Relaxed surfaces of N17V16 (P-6m2)

Miller indices refer to the conventional cell with roughly a = 2.7 Å, c = 43.2 Å. A slab's termination, or an adsorbate's site, needn't be the most stable one. Unless it was free, the lattice is the bulk crystal's, which may come from another functional.

A (0001) slab (17 N and 16 V atoms), relaxed in r2SCAN:
33
Lattice="2.7354 0 0 -1.3677 2.369 0 0 0 56.4113" pbc="T T F"
N 0 1.579 7.402
V 0 0 8.374
N 0 1.579 9.829
V 0 0 11.092
N 0 1.579 12.422
V 0 0 13.728
N 0 1.579 15.049
V 0 0 16.362
N 0 1.579 17.679
V 0 0 18.994
N 0 1.579 20.311
V 0 0 21.626
N 0 1.579 22.942
V 0 0 24.258
N 0 1.579 25.574
V 0 0 26.89
N 0 1.579 28.206
V 0 0 29.522
N 0 1.579 30.837
V 0 0 32.153
N 0 1.579 33.469
V 0 0 34.785
N 0 1.579 36.101
V 0 0 37.417
N 0 1.579 38.732
V 0 0 40.049
N 0 1.579 41.362
V 0 0 42.683
N 0 1.579 43.989
V 0 0 45.32
N 0 1.579 46.582
V 0 0 48.037
N 0 1.579 49.009

A (10-12) slab (85 N and 80 V atoms, net moment 25.9 μB), relaxed in r2SCAN with the first 75 atoms held:
165
Lattice="2.7354 0 0 0 43.4492 0 0 0 28.3492" pbc="T T F"
V 1.368 25.132 11.644
N 1.368 39.669 11.65
V 0 3.938 11.702
N 0 18.506 11.711
V 1.368 27.749 11.931
N 1.368 42.181 11.925
V 0 6.56 11.99
N 0 21.122 11.998
N 1.368 0.063 12.071
V 1.368 30.365 12.218
N 1.368 2.574 12.347
V 0 9.176 12.277
N 0 23.738 12.285
V 1.368 32.982 12.505
N 1.368 5.171 12.632
V 0 11.793 12.564
N 0 26.354 12.572
V 1.368 35.598 12.792
N 1.368 7.783 12.918
V 0 14.409 12.851
N 0 28.971 12.859
V 0 17.025 13.138
N 0 31.587 13.146
V 1.368 38.22 13.08
N 1.368 10.399 13.205
V 0 19.642 13.425
N 0 34.202 13.433
V 1.368 40.826 13.365
N 1.368 13.015 13.492
V 0 22.258 13.712
N 0 36.814 13.72
V 1.368 1.074 13.771
N 1.368 15.631 13.779
V 0 24.874 13.999
N 0 39.411 14.005
V 1.368 3.679 14.057
N 1.368 18.247 14.066
V 1.368 6.301 14.345
V 0 27.49 14.286
N 0 41.923 14.28
N 1.368 20.864 14.353
N 0 43.254 14.426
V 1.368 8.918 14.632
N 1.368 23.48 14.64
V 0 30.107 14.573
N 0 2.316 14.702
V 1.368 11.534 14.919
N 1.368 26.096 14.927
V 0 32.723 14.86
N 0 4.913 14.987
V 0 35.34 15.147
V 1.368 14.151 15.206
N 1.368 28.712 15.214
N 0 7.525 15.273
V 0 37.961 15.434
V 1.368 16.767 15.493
N 1.368 31.328 15.501
N 0 10.14 15.56
V 0 40.567 15.72
N 0 12.756 15.847
V 1.368 19.383 15.78
N 1.368 33.944 15.788
V 0 0.815 16.126
N 0 15.373 16.134
V 1.368 21.999 16.067
N 1.368 36.556 16.075
V 0 3.421 16.412
N 0 17.989 16.421
V 1.368 24.616 16.354
N 1.368 39.153 16.359
V 1.368 27.232 16.641
N 1.368 41.664 16.635
V 0 6.043 16.699
N 0 20.605 16.708
N 1.368 42.995 16.781
V 0 6.824 7.442
V 0 9.578 7.654
V 0 12.237 7.945
N 1.368 5.594 7.989
N 1.368 8.19 8.137
V 0 14.879 8.238
N 1.368 10.851 8.41
V 0 17.51 8.528
N 1.368 13.494 8.714
V 0 20.133 8.815
N 1.368 16.128 9.009
V 1.368 1.487 9.146
V 0 22.755 9.101
N 0 0.05 9.309
N 1.368 18.754 9.3
V 1.368 4.223 9.366
V 0 25.376 9.383
N 1.368 21.377 9.588
N 0 42.285 9.553
V 1.368 6.786 9.662
V 0 27.994 9.668
N 0 2.835 9.821
V 1.368 9.399 9.923
N 1.368 23.997 9.873
V 0 30.612 9.956
V 1.368 12.023 10.209
N 1.368 26.617 10.156
V 0 33.23 10.242
N 0 5.407 10.317
N 1.368 29.234 10.444
V 1.368 14.648 10.501
V 0 35.845 10.525
N 0 8.03 10.567
N 1.368 31.851 10.732
N 0 10.638 10.84
V 1.368 17.272 10.791
V 0 38.485 10.833
N 1.368 34.467 11.016
V 0 41.127 10.961
N 0 13.257 11.13
V 1.368 19.894 11.079
N 1.368 37.085 11.299
V 0 1.339 11.409
N 0 15.88 11.42
V 1.368 22.513 11.366
V 1.368 29.843 16.929
V 0 8.657 17.022
N 0 23.222 16.98
N 1.368 2.019 17.053
V 1.368 32.456 17.215
N 1.368 4.567 17.339
V 0 11.272 17.323
N 0 25.839 17.267
N 1.368 7.217 17.442
V 1.368 35.069 17.501
V 0 13.887 17.613
N 0 28.454 17.555
N 1.368 9.864 17.762
N 0 31.068 17.843
V 1.368 37.69 17.787
V 0 16.502 17.901
N 1.368 12.498 18.053
N 0 33.683 18.129
V 1.368 40.312 18.091
V 0 19.117 18.188
N 1.368 15.122 18.34
N 0 36.294 18.419
V 0 21.731 18.471
V 1.368 0.527 18.59
N 1.368 17.742 18.627
V 1.368 3.075 18.677
N 0 38.894 18.707
V 0 24.344 18.754
N 1.368 20.36 18.914
V 0 26.953 19.04
N 1.368 22.977 19.194
N 0 41.427 19.154
N 0 42.737 19.182
N 0 1.972 19.272
V 0 29.56 19.325
N 1.368 25.591 19.48
V 0 32.163 19.608
N 1.368 28.205 19.768
V 0 34.762 19.888
N 1.368 30.821 20.056
V 0 37.343 20.18
N 1.368 33.44 20.342
V 0 39.877 20.393
N 1.368 36.07 20.637
N 1.368 38.767 20.953

A (10-11) slab (85 N and 80 V atoms, net moment 27.2 μB), relaxed in r2SCAN with the first 64 atoms held:
165
Lattice="2.7354 0 0 1.3677 43.2551 0 0 0 26.9607" pbc="T T F"
N 2.735 21.39 11.227
V 1.368 35.887 11.231
N 2.735 24.018 11.371
V 1.368 38.521 11.376
N 2.735 26.646 11.515
V 1.368 41.139 11.519
V 2.735 1.597 11.723
N 2.735 29.274 11.659
N 2.735 31.902 11.803
V 2.735 4.215 11.866
N 2.735 34.529 11.947
V 2.735 6.849 12.011
N 2.735 37.153 12.091
V 2.735 9.477 12.155
N 2.735 39.761 12.234
V 2.735 12.105 12.299
N 1.368 0.366 12.446
V 2.735 14.733 12.443
N 2.735 42.284 12.373
N 1.368 2.889 12.584
V 2.735 17.361 12.587
N 1.368 5.497 12.728
V 2.735 19.989 12.732
N 1.368 8.121 12.871
V 2.735 22.617 12.876
N 1.368 10.748 13.016
V 2.735 25.245 13.02
N 1.368 13.376 13.16
V 2.735 27.873 13.164
N 1.368 16.004 13.304
V 2.735 30.501 13.308
N 1.368 18.632 13.448
V 2.735 33.13 13.452
N 1.368 21.26 13.592
V 2.735 35.758 13.596
N 1.368 23.888 13.736
V 2.735 38.391 13.741
N 1.368 26.516 13.88
V 2.735 41.009 13.884
N 1.368 29.144 14.025
V 1.368 1.468 14.088
V 1.368 4.085 14.232
N 1.368 31.772 14.169
N 1.368 34.399 14.313
V 1.368 6.719 14.376
V 1.368 9.347 14.52
N 1.368 37.023 14.457
N 1.368 39.631 14.6
V 1.368 11.975 14.665
N 1.368 42.154 14.738
N 2.735 0.236 14.811
V 1.368 14.603 14.809
N 2.735 2.759 14.95
V 1.368 17.231 14.953
N 2.735 5.367 15.093
V 1.368 19.86 15.097
N 2.735 7.991 15.237
V 1.368 22.487 15.241
N 2.735 10.618 15.381
V 1.368 25.115 15.385
N 2.735 13.246 15.525
V 1.368 27.743 15.529
N 2.735 15.874 15.669
V 1.368 30.371 15.674
V 2.735 6.888 7.454
V 2.735 9.643 7.515
V 2.735 12.308 7.662
V 2.735 14.958 7.812
V 2.735 17.598 7.957
N 1.368 5.695 8.066
N 1.368 8.287 8.074
V 2.735 20.231 8.102
N 1.368 10.952 8.204
V 2.735 22.865 8.247
N 1.368 13.603 8.364
V 2.735 25.495 8.391
N 1.368 16.245 8.514
V 2.735 28.122 8.536
N 1.368 18.881 8.66
V 2.735 30.752 8.68
N 1.368 21.514 8.807
V 2.735 33.375 8.82
N 1.368 24.145 8.952
V 2.735 36.008 8.955
N 1.368 26.774 9.096
V 2.735 38.641 9.112
N 1.368 29.402 9.242
V 2.735 41.211 9.222
V 1.368 1.81 9.413
N 1.368 32.029 9.385
V 1.368 4.422 9.529
N 1.368 34.656 9.523
V 1.368 6.974 9.674
N 1.368 37.283 9.664
N 1.368 42.451 9.692
N 2.735 0.524 9.773
V 1.368 9.585 9.793
N 1.368 39.897 9.829
V 1.368 12.214 9.936
N 2.735 3.091 10.131
V 1.368 14.847 10.084
V 1.368 17.48 10.23
N 2.735 5.638 10.408
V 1.368 20.113 10.376
N 2.735 8.254 10.512
V 1.368 22.744 10.521
N 2.735 10.867 10.643
V 1.368 25.373 10.665
N 2.735 13.493 10.789
V 1.368 28.001 10.81
N 2.735 16.125 10.935
V 1.368 30.629 10.954
N 2.735 18.756 11.08
V 1.368 33.258 11.097
N 2.735 18.502 15.798
V 1.368 32.997 15.819
N 2.735 21.131 15.943
V 1.368 35.624 15.963
N 2.735 23.759 16.086
V 1.368 38.26 16.108
N 2.735 26.387 16.231
V 1.368 40.873 16.274
N 2.735 29.015 16.375
V 2.735 1.329 16.488
N 2.735 31.642 16.52
V 2.735 3.976 16.565
N 2.735 34.27 16.665
V 2.735 6.633 16.807
N 2.735 36.893 16.809
V 2.735 9.246 16.927
N 2.735 39.501 16.98
V 2.735 11.863 17.079
V 2.735 14.484 17.227
N 2.735 42.004 17.2
N 1.368 0.09 17.254
N 1.368 2.612 17.306
V 2.735 17.107 17.368
N 1.368 5.184 17.465
N 1.368 7.838 17.453
V 2.735 19.732 17.509
N 1.368 10.484 17.596
N 1.368 13.121 17.742
V 2.735 22.356 17.654
V 2.735 24.982 17.798
N 1.368 15.753 17.885
V 2.735 27.606 17.941
N 1.368 18.382 18.022
V 2.735 30.23 18.086
N 1.368 21.01 18.166
V 2.735 32.852 18.227
N 1.368 23.637 18.31
V 2.735 35.471 18.369
N 1.368 26.264 18.453
V 2.735 38.087 18.507
N 1.368 28.891 18.598
N 1.368 31.518 18.743
V 2.735 40.673 18.743
V 1.368 1.281 18.909
V 1.368 3.794 18.853
N 1.368 34.147 18.888
N 1.368 36.778 19.033
N 1.368 39.407 19.217
N 1.368 41.993 19.448
N 2.735 2.678 19.51
N 1.368 43.213 19.497

A (10-10) slab (85 N and 80 V atoms, net moment 27.1 μB), relaxed in r2SCAN with the first 66 atoms held:
165
Lattice="2.7354 0 0 0 43.1901 0 0 0 24.8255" pbc="T T F"
N 0 0.669 10.439
N 0 3.196 10.439
N 0 5.808 10.439
N 0 8.436 10.439
N 0 11.067 10.439
N 0 13.699 10.439
N 0 16.331 10.439
N 0 18.963 10.439
N 0 21.595 10.439
N 0 24.227 10.439
N 0 26.859 10.439
N 0 29.491 10.439
N 0 32.123 10.439
N 0 34.754 10.439
N 0 37.382 10.439
N 0 39.994 10.439
N 0 42.521 10.439
V 0 1.86 12.018
V 0 4.481 12.018
V 0 7.119 12.018
V 0 9.751 12.018
V 0 12.383 12.018
V 0 15.015 12.018
V 0 17.647 12.018
V 0 20.279 12.018
V 0 22.911 12.018
V 0 25.543 12.018
V 0 28.175 12.018
V 0 30.807 12.018
V 0 33.439 12.018
V 0 36.071 12.018
V 0 38.709 12.018
V 0 41.331 12.018
N 1.368 0.669 12.808
N 1.368 3.196 12.808
N 1.368 5.808 12.808
N 1.368 8.436 12.808
N 1.368 11.067 12.808
N 1.368 13.699 12.808
N 1.368 16.331 12.808
N 1.368 18.963 12.808
N 1.368 21.595 12.808
N 1.368 24.227 12.808
N 1.368 26.859 12.808
N 1.368 29.491 12.808
N 1.368 32.123 12.808
N 1.368 34.754 12.808
N 1.368 37.382 12.808
N 1.368 39.994 12.808
N 1.368 42.521 12.808
V 1.368 1.86 14.387
V 1.368 4.481 14.387
V 1.368 7.119 14.387
V 1.368 9.751 14.387
V 1.368 12.383 14.387
V 1.368 15.015 14.387
V 1.368 17.647 14.387
V 1.368 20.279 14.387
V 1.368 22.911 14.387
V 1.368 25.543 14.387
V 1.368 28.175 14.387
V 1.368 30.807 14.387
V 1.368 33.439 14.387
V 1.368 36.071 14.387
V 1.368 38.709 14.387
V 1.368 41.331 14.387
V 0 1.932 7.331
V 0 41.259 7.331
V 0 4.499 7.388
V 0 7.129 7.377
V 0 9.762 7.381
V 0 12.387 7.383
V 0 15.019 7.383
V 0 17.649 7.382
V 0 20.279 7.382
V 0 22.911 7.382
V 0 25.542 7.382
V 0 28.171 7.383
V 0 30.803 7.383
V 0 33.428 7.381
V 0 36.061 7.377
V 0 38.691 7.388
N 1.368 0.666 7.742
N 1.368 42.524 7.742
N 1.368 3.207 8.026
N 1.368 5.821 8.016
N 1.368 8.447 8.016
N 1.368 11.074 8.018
N 1.368 13.703 8.018
N 1.368 16.333 8.017
N 1.368 18.964 8.017
N 1.368 21.595 8.017
N 1.368 24.226 8.017
N 1.368 26.857 8.017
N 1.368 29.487 8.018
N 1.368 32.116 8.018
N 1.368 34.743 8.016
N 1.368 37.369 8.016
N 1.368 39.984 8.026
V 1.368 1.867 9.619
V 1.368 41.323 9.619
V 1.368 4.493 9.661
V 1.368 7.124 9.659
V 1.368 9.754 9.66
V 1.368 12.385 9.66
V 1.368 15.016 9.66
V 1.368 17.648 9.66
V 1.368 20.279 9.66
V 1.368 22.911 9.66
V 1.368 25.543 9.66
V 1.368 28.174 9.66
V 1.368 30.805 9.66
V 1.368 33.436 9.66
V 1.368 36.066 9.659
V 1.368 38.697 9.661
N 0 3.191 15.18
N 0 5.809 15.161
N 0 8.436 15.161
N 0 11.068 15.161
N 0 13.699 15.161
N 0 16.331 15.161
N 0 18.963 15.161
N 0 21.595 15.161
N 0 24.227 15.161
N 0 26.859 15.161
N 0 29.491 15.161
N 0 32.122 15.161
N 0 34.754 15.161
N 0 37.381 15.161
N 0 39.999 15.18
N 0 0.668 15.251
N 0 42.522 15.251
V 0 1.968 16.848
V 0 4.543 16.791
V 0 7.156 16.798
V 0 9.774 16.799
V 0 12.397 16.802
V 0 15.024 16.802
V 0 17.651 16.803
V 0 20.28 16.803
V 0 22.91 16.803
V 0 25.539 16.803
V 0 28.167 16.802
V 0 30.793 16.802
V 0 33.416 16.799
V 0 36.034 16.798
V 0 38.648 16.791
V 0 41.222 16.848
N 1.368 3.184 17.415
N 1.368 5.816 17.389
N 1.368 8.444 17.388
N 1.368 11.075 17.388
N 1.368 13.704 17.388
N 1.368 16.334 17.387
N 1.368 18.965 17.387
N 1.368 21.595 17.387
N 1.368 24.226 17.387
N 1.368 26.856 17.387
N 1.368 29.486 17.388
N 1.368 32.115 17.388
N 1.368 34.746 17.388
N 1.368 37.375 17.389
N 1.368 40.006 17.415
N 1.368 0.601 17.477
N 1.368 42.59 17.477

A (10-13) slab (85 N and 80 V atoms, net moment 24.4 μB), relaxed in r2SCAN with the first 93 atoms held:
165
Lattice="2.7354 0 0 1.3677 43.7709 0 0 0 29.5997" pbc="T T F"
V 2.735 6.255 11.528
V 2.735 35.593 11.554
N 1.368 2.256 11.67
N 1.368 31.568 11.692
V 1.368 22.222 11.754
N 2.735 18.199 11.892
V 2.735 8.852 11.955
V 2.735 38.195 11.982
N 1.368 4.834 12.094
N 1.368 34.164 12.119
V 1.368 24.819 12.182
N 2.735 20.796 12.32
V 2.735 11.45 12.382
V 2.735 40.782 12.407
N 1.368 7.427 12.521
N 1.368 36.758 12.546
V 1.368 27.416 12.609
N 2.735 23.393 12.747
V 2.735 14.047 12.81
N 1.368 10.023 12.948
V 1.368 0.681 13.011
V 1.368 30.013 13.036
N 1.368 39.335 12.97
V 2.735 16.644 13.237
N 2.735 25.99 13.174
V 1.368 3.268 13.437
N 1.368 12.62 13.375
N 1.368 41.828 13.38
V 1.368 32.611 13.464
N 2.735 28.587 13.602
N 1.368 43.149 13.597
V 2.735 19.241 13.665
N 1.368 15.217 13.803
V 1.368 5.871 13.865
V 1.368 35.208 13.891
N 2.735 1.872 14.008
N 2.735 31.184 14.029
V 2.735 21.838 14.092
N 1.368 17.814 14.23
V 1.368 8.467 14.293
V 1.368 37.811 14.319
N 2.735 4.449 14.432
V 2.735 24.435 14.519
N 2.735 33.78 14.456
V 1.368 11.065 14.72
N 1.368 20.411 14.657
V 1.368 40.397 14.745
N 2.735 7.042 14.858
V 2.735 27.032 14.947
N 2.735 36.373 14.883
V 1.368 13.662 15.147
N 1.368 23.008 15.085
V 2.735 0.296 15.349
N 2.735 9.638 15.286
N 2.735 38.95 15.307
V 2.735 29.629 15.374
N 1.368 25.605 15.512
V 1.368 16.259 15.575
N 2.735 12.235 15.713
N 2.735 41.444 15.717
V 2.735 2.883 15.775
V 2.735 32.226 15.801
N 1.368 28.202 15.939
N 2.735 42.765 15.935
V 1.368 18.856 16.002
N 2.735 14.832 16.14
V 2.735 5.486 16.203
V 2.735 34.823 16.229
N 1.368 1.487 16.345
V 1.368 21.453 16.429
N 1.368 30.799 16.367
V 2.735 8.083 16.63
N 2.735 17.429 16.568
V 2.735 37.426 16.657
N 1.368 4.064 16.769
N 1.368 33.395 16.794
V 1.368 24.05 16.857
N 2.735 20.026 16.995
V 2.735 10.68 17.058
V 2.735 40.013 17.083
N 1.368 6.658 17.196
N 1.368 35.988 17.221
V 1.368 26.647 17.284
N 2.735 22.623 17.422
V 2.735 13.277 17.485
N 1.368 9.254 17.623
N 1.368 38.566 17.645
V 1.368 29.244 17.711
V 2.735 43.683 17.686
N 2.735 25.22 17.85
V 2.735 15.874 17.912
N 1.368 11.851 18.05
N 1.368 41.059 18.055
V 2.735 9.287 7.435
V 2.735 12.057 7.783
N 1.368 8.058 7.946
N 1.368 10.642 8.191
V 2.735 14.715 8.219
N 1.368 13.304 8.601
V 2.735 17.349 8.658
N 1.368 15.938 9.052
V 2.735 19.968 9.086
V 1.368 6.542 9.296
N 1.368 18.56 9.492
V 2.735 22.577 9.509
V 1.368 9.164 9.647
N 2.735 5.277 9.773
N 1.368 21.173 9.919
V 2.735 25.186 9.936
V 1.368 11.777 10.04
N 2.735 7.783 10.239
N 1.368 23.78 10.347
V 2.735 27.788 10.363
V 1.368 14.392 10.467
N 2.735 10.381 10.609
V 2.735 0.971 10.811
N 1.368 26.383 10.774
V 2.735 30.392 10.807
V 1.368 17.005 10.904
N 2.735 43.28 10.89
N 2.735 12.976 11.022
V 2.735 3.684 11.122
N 2.735 42.057 11.066
N 1.368 28.985 11.203
V 1.368 19.615 11.334
V 2.735 32.977 11.25
N 2.735 15.582 11.455
V 1.368 2.52 18.08
V 1.368 31.836 18.139
N 1.368 14.473 18.269
N 2.735 27.82 18.262
N 1.368 42.387 18.291
V 1.368 5.072 18.435
V 2.735 18.458 18.392
V 1.368 34.43 18.566
N 2.735 1.1 18.66
N 1.368 17.067 18.741
N 2.735 30.416 18.691
V 2.735 21.054 18.821
V 1.368 37.032 18.992
N 2.735 3.711 19.102
N 2.735 33.013 19.118
N 1.368 19.663 19.186
V 2.735 23.649 19.246
V 1.368 39.635 19.434
N 2.735 35.605 19.548
N 1.368 22.26 19.613
V 2.735 26.241 19.668
N 1.368 24.857 20.039
N 2.735 38.187 19.974
V 2.735 28.831 20.09
V 1.368 43.284 20.127
V 2.735 2.075 20.328
N 1.368 27.455 20.46
V 2.735 31.416 20.512
N 2.735 40.7 20.558
N 2.735 42.007 20.656
N 1.368 0.937 20.869
N 1.368 30.051 20.888
V 2.735 33.997 20.933
N 1.368 32.653 21.315
V 2.735 36.56 21.363
V 2.735 39.082 21.706
N 1.368 35.265 21.752
N 1.368 37.945 22.208

A (10-13) slab (85 N and 80 V atoms, net moment 27.4 μB), relaxed in r2SCAN with the first 102 atoms held:
165
Lattice="2.7354 0 0 1.3677 43.7709 0 0 0 30.2102" pbc="T T F"
V 2.735 8.852 11.528
V 2.735 38.195 11.554
N 1.368 4.834 11.667
N 1.368 34.164 11.691
V 1.368 24.819 11.754
N 2.735 20.796 11.892
V 2.735 11.45 11.955
V 2.735 40.782 11.98
N 1.368 7.427 12.093
N 1.368 36.758 12.118
V 1.368 27.416 12.182
N 2.735 23.393 12.32
V 2.735 14.047 12.382
N 1.368 10.023 12.521
N 1.368 39.335 12.542
V 1.368 0.681 12.584
V 1.368 30.013 12.609
N 2.735 25.99 12.747
V 2.735 16.644 12.81
N 1.368 12.62 12.948
V 1.368 3.268 13.01
V 1.368 32.611 13.036
N 1.368 41.828 12.952
V 2.735 19.241 13.237
N 2.735 28.587 13.174
N 1.368 43.149 13.17
V 1.368 5.871 13.438
N 1.368 15.217 13.375
V 1.368 35.208 13.464
N 2.735 1.872 13.58
N 2.735 31.184 13.602
V 2.735 21.838 13.664
N 1.368 17.814 13.803
V 1.368 8.467 13.865
V 1.368 37.811 13.892
N 2.735 4.449 14.004
N 2.735 33.78 14.029
V 2.735 24.435 14.092
N 1.368 20.411 14.23
V 1.368 11.065 14.293
V 1.368 40.397 14.318
N 2.735 7.042 14.431
V 2.735 27.032 14.519
N 2.735 36.373 14.456
V 1.368 13.662 14.72
N 1.368 23.008 14.657
V 2.735 0.296 14.921
N 2.735 9.638 14.858
V 2.735 29.629 14.946
N 2.735 38.95 14.88
V 1.368 16.259 15.147
N 1.368 25.605 15.085
V 2.735 2.883 15.347
N 2.735 12.235 15.285
N 2.735 41.444 15.29
V 2.735 32.226 15.374
N 1.368 28.202 15.512
N 2.735 42.765 15.507
V 1.368 18.856 15.575
N 2.735 14.832 15.713
V 2.735 5.486 15.775
V 2.735 34.823 15.801
N 1.368 1.487 15.918
N 1.368 30.799 15.939
V 1.368 21.453 16.002
N 2.735 17.429 16.14
V 2.735 8.083 16.203
V 2.735 37.426 16.229
N 1.368 4.064 16.342
V 1.368 24.05 16.429
N 1.368 33.395 16.366
V 2.735 10.68 16.63
N 2.735 20.026 16.567
V 2.735 40.013 16.655
N 1.368 6.658 16.768
N 1.368 35.988 16.793
V 1.368 26.647 16.857
N 2.735 22.623 16.995
V 2.735 13.277 17.057
N 1.368 9.254 17.196
N 1.368 38.566 17.217
V 1.368 29.244 17.284
V 2.735 43.683 17.259
N 2.735 25.22 17.422
V 2.735 15.874 17.485
N 1.368 11.851 17.623
N 1.368 41.059 17.628
V 1.368 2.499 17.685
V 1.368 31.842 17.711
N 2.735 27.818 17.849
N 1.368 42.38 17.845
V 2.735 18.472 17.912
V 1.368 5.101 18.113
N 1.368 14.448 18.05
V 1.368 34.439 18.139
N 2.735 1.102 18.255
V 2.735 21.068 18.339
N 2.735 30.414 18.277
V 1.368 7.698 18.54
N 1.368 17.045 18.478
V 1.368 37.041 18.567
N 2.735 3.68 18.679
V 2.735 11.872 7.436
V 2.735 14.646 7.782
N 1.368 10.64 7.95
N 1.368 13.23 8.189
V 2.735 17.308 8.217
N 1.368 15.895 8.599
V 2.735 19.944 8.657
N 1.368 18.532 9.05
V 2.735 22.564 9.086
V 1.368 9.118 9.301
N 1.368 21.155 9.491
V 2.735 25.173 9.508
V 1.368 11.752 9.647
N 2.735 7.864 9.771
N 1.368 23.769 9.919
V 2.735 27.782 9.935
V 1.368 14.369 10.039
N 2.735 10.376 10.242
N 1.368 26.377 10.346
V 2.735 30.386 10.363
V 1.368 16.986 10.466
N 2.735 12.974 10.608
N 1.368 28.98 10.774
V 2.735 32.987 10.805
V 1.368 19.601 10.903
N 2.735 15.571 11.021
V 2.735 6.165 11.188
N 1.368 31.581 11.202
V 2.735 35.581 11.25
V 1.368 22.211 11.334
N 2.735 18.178 11.454
N 1.368 19.671 18.696
N 2.735 33.015 18.691
V 2.735 23.652 18.82
V 1.368 39.625 19.021
N 2.735 6.292 19.14
N 2.735 35.608 19.118
N 1.368 22.264 19.169
V 2.735 26.248 19.248
N 1.368 24.859 19.614
N 2.735 38.183 19.571
V 1.368 43.292 19.633
V 2.735 28.843 19.674
V 2.735 2.137 19.988
N 1.368 27.457 20.041
V 2.735 31.437 20.094
N 2.735 40.653 20.064
N 2.735 41.98 20.264
V 2.735 4.681 20.354
N 1.368 30.054 20.467
V 2.735 34.027 20.515
N 1.368 0.723 20.584
N 1.368 32.655 20.888
V 2.735 36.615 20.937
N 1.368 3.338 21.006
N 1.368 35.256 21.317
V 2.735 39.163 21.449
N 1.368 37.852 21.785
V 2.735 42.994 22.035
V 1.368 1.741 22.243
N 1.368 40.403 22.293
N 1.368 41.611 22.475
N 2.735 0.561 22.784

A (10-12) slab (85 N and 80 V atoms, net moment 27 μB), relaxed in r2SCAN with the first 80 atoms held:
165
Lattice="2.7354 0 0 0 43.4492 0 0 0 28.7592" pbc="T T F"
V 1.368 27.749 11.644
N 1.368 42.181 11.638
V 0 6.56 11.703
N 0 21.122 11.711
N 1.368 0.063 11.784
V 1.368 30.365 11.931
V 0 9.176 11.99
N 0 23.738 11.998
N 1.368 2.574 12.06
V 1.368 32.982 12.218
N 1.368 5.171 12.345
V 0 11.793 12.277
N 0 26.354 12.285
V 1.368 35.598 12.505
N 1.368 7.783 12.631
V 0 14.409 12.564
N 0 28.971 12.572
V 1.368 38.22 12.793
N 1.368 10.399 12.918
V 0 17.025 12.851
N 0 31.587 12.859
V 0 19.642 13.138
N 0 34.202 13.146
V 1.368 40.826 13.078
N 1.368 13.015 13.205
V 0 22.258 13.425
N 0 36.814 13.433
V 1.368 1.074 13.484
N 1.368 15.631 13.492
V 0 24.874 13.712
N 0 39.411 13.718
V 1.368 3.679 13.77
N 1.368 18.247 13.779
V 0 27.49 13.999
N 0 41.923 13.993
V 1.368 6.301 14.058
N 1.368 20.864 14.066
N 0 43.254 14.139
V 1.368 8.918 14.345
V 0 30.107 14.286
N 0 2.316 14.415
N 1.368 23.48 14.353
V 1.368 11.534 14.632
N 1.368 26.096 14.64
V 0 32.723 14.573
N 0 4.913 14.7
V 1.368 14.151 14.919
N 1.368 28.712 14.927
V 0 35.34 14.86
N 0 7.525 14.986
V 0 37.961 15.147
V 1.368 16.767 15.206
N 1.368 31.328 15.214
N 0 10.14 15.273
V 0 40.567 15.433
V 1.368 19.383 15.493
N 1.368 33.944 15.501
N 0 12.756 15.56
V 0 0.815 15.839
N 0 15.373 15.847
V 1.368 21.999 15.78
N 1.368 36.556 15.788
V 0 3.421 16.125
N 0 17.989 16.134
V 1.368 24.616 16.067
N 1.368 39.153 16.072
N 1.368 41.664 16.348
V 0 6.043 16.412
N 0 20.605 16.421
V 1.368 27.232 16.354
N 1.368 42.995 16.494
V 1.368 29.848 16.641
V 0 8.659 16.699
N 0 23.222 16.708
N 1.368 2.058 16.77
V 1.368 32.465 16.928
V 0 11.276 16.986
N 0 25.838 16.995
N 1.368 4.654 17.054
V 1.368 35.081 17.215
V 0 9.363 7.453
V 0 12.147 7.651
V 0 14.825 7.942
N 1.368 8.162 8.031
N 1.368 10.756 8.134
V 0 17.479 8.237
N 1.368 13.436 8.401
V 0 20.117 8.528
N 1.368 16.091 8.707
V 0 22.745 8.815
N 1.368 18.733 9.005
V 0 25.369 9.101
N 1.368 21.364 9.298
V 0 27.99 9.383
V 1.368 6.721 9.46
N 1.368 23.989 9.587
V 1.368 9.36 9.668
V 0 30.61 9.669
V 1.368 11.99 9.919
N 1.368 26.612 9.872
N 0 5.478 10.003
V 0 33.226 9.955
V 1.368 14.624 10.205
N 1.368 29.231 10.156
V 0 35.85 10.243
N 0 8.013 10.333
N 1.368 31.849 10.443
V 1.368 17.255 10.499
V 0 38.468 10.531
N 0 10.628 10.563
N 1.368 34.466 10.731
N 0 13.242 10.836
V 1.368 19.883 10.79
V 0 41.088 10.777
N 1.368 37.083 11.015
N 0 15.865 11.127
V 1.368 22.508 11.079
V 0 1.346 11.212
N 1.368 39.704 11.295
V 0 3.983 11.43
N 0 18.491 11.418
V 1.368 25.128 11.366
N 1.368 7.188 17.348
V 0 13.886 17.321
N 0 28.456 17.267
N 1.368 9.835 17.43
V 1.368 37.706 17.505
V 0 16.503 17.614
N 0 31.073 17.555
N 1.368 12.478 17.747
N 0 33.69 17.842
V 1.368 40.307 17.817
V 0 19.119 17.901
N 1.368 15.112 18.053
N 0 36.302 18.13
V 1.368 0.55 18.23
V 0 21.734 18.188
N 1.368 17.738 18.34
V 1.368 3.18 18.444
N 0 38.898 18.445
V 0 24.35 18.475
N 1.368 20.358 18.627
V 1.368 5.736 18.673
V 0 26.964 18.758
N 0 41.389 18.803
N 1.368 22.977 18.914
N 0 42.725 18.931
V 0 29.578 19.041
N 0 1.8 19.115
N 1.368 25.595 19.201
V 0 32.189 19.325
N 0 4.425 19.398
N 1.368 28.213 19.481
V 0 34.798 19.609
N 1.368 30.829 19.768
V 0 37.405 19.893
N 1.368 33.447 20.055
N 1.368 36.067 20.345
V 0 39.975 20.266
V 0 0.382 20.646
V 0 2.906 20.716
N 1.368 38.684 20.674
N 1.368 41.258 21.043
N 1.368 42.474 21.159
N 1.368 1.758 21.319
